Relaxed surfaces of OTe31Mg16Zn16 (Cmm2)

Miller indices refer to the conventional cell with roughly a = 17.5 Å, b = 17.5 Å, c = 12.5 Å. A slab's termination, or an adsorbate's site, needn't be the most stable one. Unless it was free, the lattice is the bulk crystal's, which may come from another functional.

A (100) slab (32 Mg, 2 O, 62 Te and 32 Zn atoms), relaxed in r2SCAN with the first 64 atoms held:
128
Lattice="12.5551 0 0 0 17.5944 0 0 0 30.1125" pbc="T T F"
Te 10.904 0 11.381
Te 4.607 0 11.508
Mg 0.017 2.192 11.523
Mg 6.311 2.184 11.484
Te 4.593 4.399 11.547
Te 10.905 4.399 11.547
Te 4.593 13.196 11.547
Te 10.905 13.196 11.547
Mg 0.017 15.403 11.523
Mg 6.311 15.41 11.484
Mg 0.017 6.606 11.571
Mg 6.311 6.613 11.609
Te 4.607 8.797 11.586
Mg 0.017 10.989 11.571
Mg 6.311 10.981 11.609
Te 10.904 8.797 11.713
Zn 3.153 0 13.732
Zn 9.432 0 13.66
Te 1.659 2.201 13.737
Te 7.954 2.212 13.717
Te 1.659 15.394 13.737
Te 7.954 15.383 13.717
Zn 3.073 4.449 13.768
Zn 9.44 4.413 13.76
Te 8.055 6.68 13.818
Zn 3.068 8.797 13.757
Te 8.055 10.914 13.818
Zn 3.073 13.146 13.768
Zn 9.44 13.182 13.76
Te 1.526 6.65 13.87
Te 1.526 10.944 13.87
Zn 9.699 8.797 14.179
Te 4.633 0 15.934
Te 10.891 0 15.934
Mg 6.29 2.207 15.934
Mg 12.539 2.254 15.934
Te 4.612 4.413 15.934
Te 10.944 4.546 15.934
Mg 6.281 6.608 15.934
Mg 12.113 7.118 15.934
Te 4.602 8.797 15.934
O 10.947 8.797 15.934
Mg 12.113 10.476 15.934
Mg 6.281 10.986 15.934
Te 10.944 13.049 15.934
Te 4.612 13.181 15.934
Mg 12.539 15.34 15.934
Mg 6.29 15.387 15.934
Zn 9.699 8.797 17.689
Te 1.526 6.65 17.998
Te 1.526 10.944 17.998
Zn 3.153 0 18.136
Te 1.659 2.201 18.13
Zn 3.073 4.449 18.099
Zn 9.44 4.413 18.107
Te 8.055 6.68 18.05
Zn 3.068 8.797 18.111
Te 8.055 10.914 18.05
Zn 3.073 13.146 18.099
Zn 9.44 13.182 18.107
Te 1.659 15.394 18.13
Zn 9.432 0 18.207
Te 7.954 2.212 18.151
Te 7.954 15.383 18.151
Te 4.383 0 6.898
Te 4.421 4.424 6.927
Te 4.421 13.17 6.927
Te 10.763 4.161 6.967
Te 4.455 8.797 6.963
Te 10.763 13.433 6.967
Te 10.753 8.797 7.093
Mg 5.791 2.197 7.543
Mg 5.791 15.398 7.543
Mg 12.089 6.466 7.605
Mg 5.854 6.595 7.639
Mg 5.854 10.999 7.639
Mg 12.089 11.128 7.605
Mg 11.793 1.742 7.83
Mg 11.793 15.852 7.83
O 11.029 0 7.884
Zn 9.513 0 9.094
Zn 3.139 0 9.24
Te 1.602 2.175 9.239
Te 7.958 2.159 9.217
Zn 3.152 4.384 9.234
Zn 3.152 13.211 9.234
Te 1.602 15.419 9.239
Te 7.958 15.435 9.217
Zn 9.491 4.368 9.254
Te 1.655 6.594 9.33
Zn 3.195 8.797 9.269
Te 1.655 11.001 9.33
Zn 9.491 13.226 9.254
Te 7.97 6.576 9.371
Zn 9.473 8.797 9.393
Te 7.97 11.019 9.371
Te 11.007 8.797 20.04
Te 4.675 4.468 20.23
Te 4.657 8.797 20.242
Te 4.675 13.127 20.23
Te 4.695 0 20.291
Te 10.973 4.399 20.284
Te 10.973 13.195 20.284
Te 10.963 0 20.36
Mg 0.12 6.602 20.414
Mg 6.419 6.653 20.382
Mg 6.419 10.941 20.382
Mg 0.12 10.992 20.414
Mg 0.107 2.204 20.479
Mg 6.341 2.239 20.456
Mg 0.107 15.39 20.479
Mg 6.341 15.356 20.456
Zn 9.069 8.797 21.791
Zn 2.757 0 22.015
Zn 8.97 0 22.033
Zn 2.758 4.424 21.986
Zn 9.016 4.395 21.981
Zn 2.74 8.797 21.988
Zn 2.758 13.171 21.986
Zn 9.016 13.2 21.981
Te 7.935 6.641 22.706
Te 7.935 10.953 22.706
Te 1.649 2.216 22.795
Te 7.85 2.221 22.793
Te 1.593 6.607 22.77
Te 1.593 10.988 22.77
Te 1.649 15.379 22.795
Te 7.85 15.374 22.793

A (100) slab (32 Mg, 2 O, 62 Te and 32 Zn atoms), relaxed in r2SCAN with the first 80 atoms held:
128
Lattice="12.5551 0 0 0 17.5944 0 0 0 31.8676" pbc="T T F"
Te 4.633 0 11.547
Te 10.891 0 11.547
Mg 6.29 2.207 11.547
Mg 12.539 2.254 11.547
Te 4.612 4.413 11.547
Te 10.944 4.546 11.547
Mg 6.281 6.608 11.547
Mg 12.113 7.118 11.547
Te 4.602 8.797 11.547
O 10.947 8.797 11.547
Mg 12.113 10.476 11.547
Mg 6.281 10.986 11.547
Te 10.944 13.049 11.547
Te 4.612 13.181 11.547
Mg 12.539 15.34 11.547
Mg 6.29 15.387 11.547
Zn 9.699 8.797 13.302
Te 1.526 6.65 13.611
Te 1.526 10.944 13.611
Zn 3.153 0 13.749
Te 1.659 2.201 13.743
Zn 3.073 4.449 13.712
Zn 9.44 4.413 13.72
Te 8.055 6.68 13.663
Zn 3.068 8.797 13.724
Te 8.055 10.914 13.663
Zn 3.073 13.146 13.712
Zn 9.44 13.182 13.72
Te 1.659 15.394 13.743
Zn 9.432 0 13.821
Te 7.954 2.212 13.764
Te 7.954 15.383 13.764
Te 10.904 8.797 15.768
Te 4.593 4.399 15.934
Te 10.905 4.399 15.934
Mg 0.017 6.606 15.91
Mg 6.311 6.613 15.871
Te 4.607 8.797 15.895
Mg 0.017 10.989 15.91
Mg 6.311 10.981 15.871
Te 4.593 13.196 15.934
Te 10.905 13.196 15.934
Te 4.607 0 15.973
Mg 0.017 2.192 15.958
Mg 6.311 2.184 15.996
Mg 0.017 15.403 15.958
Mg 6.311 15.41 15.996
Te 10.904 0 16.1
Zn 9.432 8.797 18.047
Zn 3.068 0 18.144
Zn 9.44 4.384 18.147
Te 1.659 6.597 18.124
Te 7.954 6.586 18.104
Zn 3.153 8.797 18.119
Te 1.659 10.998 18.124
Te 7.954 11.009 18.104
Zn 9.44 13.21 18.147
Te 8.055 2.117 18.204
Zn 3.073 4.348 18.155
Zn 3.073 13.246 18.155
Te 8.055 15.477 18.204
Te 1.526 2.147 18.257
Te 1.526 15.447 18.257
Zn 9.699 0 18.566
Te 4.602 0 20.321
O 10.947 0 20.321
Mg 12.113 1.679 20.321
Mg 6.281 2.189 20.321
Te 10.944 4.251 20.321
Te 4.612 4.384 20.321
Mg 12.539 6.543 20.321
Mg 6.29 6.59 20.321
Te 4.633 8.797 20.321
Te 10.891 8.797 20.321
Mg 6.29 11.004 20.321
Mg 12.539 11.051 20.321
Te 4.612 13.21 20.321
Te 10.944 13.343 20.321
Mg 6.281 15.406 20.321
Mg 12.113 15.916 20.321
Te 4.481 13.678 6.963
Te 10.825 13.751 6.999
Te 4.133 8.812 7.081
Te 10.822 8.842 7.302
Mg 5.373 11.33 7.597
Mg 0.937 8.685 7.717
Mg 11.655 11.425 7.792
Mg 6.266 8.447 8.711
Te 1.416 2.229 9.128
Te 7.692 2.191 9.113
Te 7.742 10.73 9.189
Zn 3.396 13.861 9.212
Zn 9.754 13.913 9.247
Te 1.402 15.534 9.185
Te 7.689 15.488 9.181
Te 8.148 6.612 9.433
Te 1.395 10.915 9.433
Te 1.413 6.593 9.458
Zn 3.012 8.753 9.519
Zn 9.854 8.722 9.768
Zn 8.851 0.011 9.918
Zn 2.586 0.051 9.921
Zn 2.606 4.303 9.921
Zn 8.97 4.167 9.958
Zn 2.586 8.848 21.946
Zn 8.851 8.808 21.949
Zn 8.97 12.964 21.91
Zn 2.606 13.101 21.947
Zn 9.854 17.519 22.099
Zn 3.012 17.55 22.348
Te 1.395 2.118 22.435
Te 1.413 15.39 22.41
Te 8.148 15.409 22.435
Zn 9.754 5.116 22.621
Te 7.742 1.933 22.679
Zn 3.396 5.064 22.656
Te 1.402 6.737 22.682
Te 7.689 6.691 22.687
Te 1.416 11.026 22.74
Te 7.692 10.988 22.754
Mg 6.266 17.245 23.157
Mg 11.655 2.628 24.076
Mg 0.937 17.482 24.151
Mg 5.373 2.532 24.271
Te 10.822 0.045 24.566
Te 4.133 0.015 24.786
Te 4.481 4.881 24.905
Te 10.825 4.954 24.869

A (111) slab (32 Mg, 2 O, 62 Te and 32 Zn atoms), relaxed in r2SCAN with the first 64 atoms held:
128
Lattice="12.4246 0 0 0.0331 17.6635 0 0 0 30.2749" pbc="T T F"
Te 12.395 7.729 11.534
Te 0.017 3.197 11.6
Te 6.229 3.187 11.59
Mg 7.825 5.478 11.618
Zn 1.57 9.836 11.599
Zn 7.85 9.843 11.6
Te 0.033 12.011 11.582
Te 6.245 12.004 11.576
Zn 1.57 1.046 11.69
Zn 7.834 1.017 11.708
Mg 1.562 5.49 11.653
Te 6.236 7.736 11.717
Mg 1.583 14.291 11.665
Mg 7.858 14.294 11.704
Te 6.262 16.56 11.75
Te 0.038 16.571 11.883
Zn 10.908 7.686 13.779
Te 3.104 9.849 13.774
Te 9.353 9.84 13.789
Te 9.444 0.928 13.891
Te 3.01 0.967 13.909
Mg 4.633 3.239 13.881
Mg 10.895 3.273 13.892
Te 3.12 5.549 13.926
Te 9.338 5.548 13.928
Zn 4.674 7.707 13.87
Mg 10.908 12.117 13.862
Mg 4.633 12.156 13.864
Zn 4.672 16.545 13.878
Te 3.027 14.463 14.013
Te 9.464 14.467 14.009
Zn 11.218 16.507 14.284
Mg 1.189 0.52 16.023
Te 0.017 7.634 15.991
Te 6.229 7.662 16.019
O 0.033 16.52 16.045
Te 6.245 16.491 16.016
Mg 7.792 1.096 16.092
Te 0.063 3.179 16.133
Te 6.222 3.362 16.137
Zn 1.55 5.423 16.066
Zn 7.784 5.514 16.086
Mg 7.791 9.937 16.077
Mg 1.54 9.986 16.056
Te 6.229 12.226 16.13
Te 0.028 12.359 16.139
Zn 7.818 14.354 16.092
Zn 1.272 14.759 16.05
Mg 11.269 16.515 17.708
Te 3.014 14.388 18.139
Te 2.978 1.123 18.21
Zn 4.608 3.266 18.245
Zn 10.887 3.265 18.239
Te 9.354 5.44 18.229
Te 3.104 5.456 18.219
Te 9.447 14.407 18.177
Te 9.447 1.046 18.288
Mg 4.666 7.745 18.293
Mg 10.917 7.724 18.343
Te 3.097 10.029 18.35
Zn 4.623 12.206 18.251
Zn 10.888 12.189 18.279
Mg 4.666 16.591 18.284
Te 9.36 10.018 18.361
Te 6.163 7.564 6.91
Te 5.973 3.279 7.047
Te 6.017 12.162 7.034
Te 6.229 16.393 6.982
Te 12.275 3.585 7.095
Te 12.321 11.868 7.089
Te 12.436 16.363 7.087
Mg 7.362 9.89 7.641
Mg 7.388 1.052 7.717
Mg 1.097 1.166 7.693
Zn 7.284 5.391 7.7
Zn 1.121 14.084 7.753
Zn 7.371 14.228 7.778
Zn 0.935 5.83 7.945
Mg 0.959 9.345 7.864
O 0.19 7.588 7.955
Mg 11.049 7.578 9.088
Zn 4.691 3.232 9.349
Te 9.341 5.398 9.293
Mg 4.779 7.646 9.329
Zn 4.73 12.041 9.329
Zn 10.98 11.994 9.338
Mg 4.766 16.471 9.337
Zn 10.958 3.273 9.36
Te 3.124 5.43 9.357
Te 9.413 9.844 9.43
Te 3.147 9.88 9.447
Te 3.156 14.188 9.387
Te 9.403 14.159 9.398
Te 3.123 1.087 9.527
Te 9.41 1.1 9.542
Mg 10.988 16.448 9.451
Te 6.268 3.208 20.343
Te 0.052 16.65 20.268
Te 0.053 3.283 20.393
Te 0.069 12.128 20.419
Te 6.277 12.184 20.358
Zn 1.61 1.114 20.502
Zn 7.898 1.082 20.515
Te 6.264 7.832 20.545
Te 6.266 16.652 20.538
Mg 1.648 5.543 20.638
Mg 7.826 5.518 20.597
Te 0.045 7.827 20.624
Zn 1.628 9.988 20.61
Zn 7.822 10.009 20.568
Mg 1.659 14.417 20.604
Mg 7.933 14.435 20.577
Zn 10.512 16.626 21.975
Mg 4.288 3.272 22.216
Mg 10.492 3.322 22.238
Zn 4.25 7.79 22.185
Zn 10.394 7.796 22.2
Mg 4.308 12.169 22.245
Zn 4.24 16.627 22.165
Mg 10.501 12.146 22.262
Te 2.847 1.047 22.821
Te 9.163 1.023 22.812
Te 2.946 9.901 22.886
Te 9.077 9.912 22.881
Te 9.373 14.516 22.937
Te 3.133 5.614 22.982
Te 9.251 5.624 22.98
Te 3.083 14.478 22.979

A (010) slab (32 Mg, 2 O, 62 Te and 32 Zn atoms), relaxed in r2SCAN with the first 63 atoms held:
128
Lattice="12.5551 0 0 0 17.5476 0 0 0 29.9168" pbc="T T F"
Te 4.633 0 11.706
Te 10.891 0 11.706
Zn 3.153 2.202 11.706
Zn 9.432 2.274 11.706
Te 4.607 4.426 11.706
Te 10.904 4.553 11.706
Zn 3.068 6.597 11.706
Zn 9.699 7.019 11.706
Te 4.602 8.774 11.706
O 10.947 8.774 11.706
Zn 9.699 10.529 11.706
Zn 3.068 10.951 11.706
Te 10.904 12.994 11.706
Te 4.607 13.122 11.706
Zn 3.153 15.346 11.706
Zn 9.432 15.274 11.706
Mg 12.113 8.774 13.385
Te 8.055 6.658 13.823
Te 8.055 10.89 13.823
Mg 6.29 0 13.913
Te 1.659 2.196 13.906
Te 7.954 2.217 13.917
Mg 0.017 4.411 13.897
Mg 6.311 4.449 13.89
Te 1.526 6.71 13.853
Mg 6.281 8.774 13.895
Te 1.526 10.838 13.853
Mg 0.017 13.137 13.897
Mg 6.311 13.098 13.89
Te 7.954 15.331 13.917
Te 1.659 15.351 13.906
Mg 12.539 0 13.96
Te 10.944 8.774 15.957
Te 4.612 0 16.119
Zn 9.44 2.173 16.118
Te 4.593 4.387 16.104
Te 10.905 4.387 16.104
Zn 3.073 6.608 16.054
Zn 9.44 6.6 16.09
Te 4.612 8.774 16.09
Zn 3.073 10.939 16.054
Zn 9.44 10.947 16.09
Te 4.593 13.161 16.104
Te 10.905 13.161 16.104
Zn 9.44 15.374 16.118
Zn 3.073 2.165 16.155
Zn 3.073 15.382 16.155
Te 10.944 0 16.251
Mg 12.539 8.774 18.249
Mg 6.281 0 18.314
Mg 6.311 4.324 18.319
Mg 0.017 4.363 18.311
Te 1.659 6.577 18.302
Te 7.954 6.557 18.291
Mg 6.29 8.774 18.296
Te 1.659 10.97 18.302
Te 7.954 10.991 18.291
Mg 0.017 13.185 18.311
Mg 6.311 13.223 18.319
Te 1.526 2.064 18.356
Te 8.055 2.116 18.386
Te 8.055 15.431 18.386
Te 1.526 15.484 18.356
Te 10.969 0 7.042
Te 10.973 4.388 7.016
Te 10.973 13.16 7.016
Te 4.706 0 7.061
Te 4.613 8.774 7.078
Te 4.653 4.469 7.156
Te 4.653 13.079 7.156
Te 11.128 8.774 7.358
Zn 9.838 2.201 7.817
Zn 9.838 15.346 7.817
Zn 3.584 2.207 7.864
Zn 3.43 6.638 7.93
Zn 9.873 6.572 7.857
Zn 3.43 10.91 7.93
Zn 9.873 10.976 7.857
Zn 3.584 15.341 7.864
Mg 6.226 0 9.388
Mg 12.479 0 9.379
Mg 12.472 4.405 9.375
Mg 6.253 4.474 9.44
Mg 6.18 8.774 9.37
Mg 6.253 13.074 9.44
Mg 12.472 13.143 9.375
Te 1.607 2.203 9.548
Te 7.898 2.228 9.541
Te 1.607 15.344 9.548
Te 7.898 15.319 9.541
Te 1.457 6.687 9.626
Te 7.998 6.677 9.64
Te 1.457 10.861 9.626
Te 7.998 10.87 9.64
Mg 12.066 8.774 10.003
Mg 12.126 0 18.726
O 10.965 0 20.373
Zn 9.713 1.73 20.508
Te 10.88 4.259 20.474
Te 4.638 8.774 20.524
Te 10.887 8.774 20.476
Te 10.88 13.288 20.474
Zn 9.713 15.817 20.508
Te 4.605 0 20.573
Zn 2.969 2.136 20.615
Te 4.629 4.292 20.573
Zn 3.136 6.542 20.584
Zn 9.389 6.518 20.565
Zn 3.136 11.006 20.584
Zn 9.389 11.03 20.565
Te 4.629 13.256 20.573
Zn 2.969 15.412 20.615
Mg 12.287 0 21.856
Mg 6.933 4.257 22.1
Mg 6.933 13.291 22.1
Mg 6.782 0 22.218
Mg 0.405 4.411 22.214
Mg 0.479 8.774 22.186
Mg 6.769 8.774 22.231
Mg 0.405 13.137 22.214
Te 1.433 1.992 22.746
Te 1.433 15.555 22.746
Te 8.423 2.061 22.791
Te 8.423 15.487 22.791
Te 8.156 6.539 22.884
Te 1.869 6.565 22.893
Te 1.869 10.982 22.893
Te 8.156 11.009 22.884
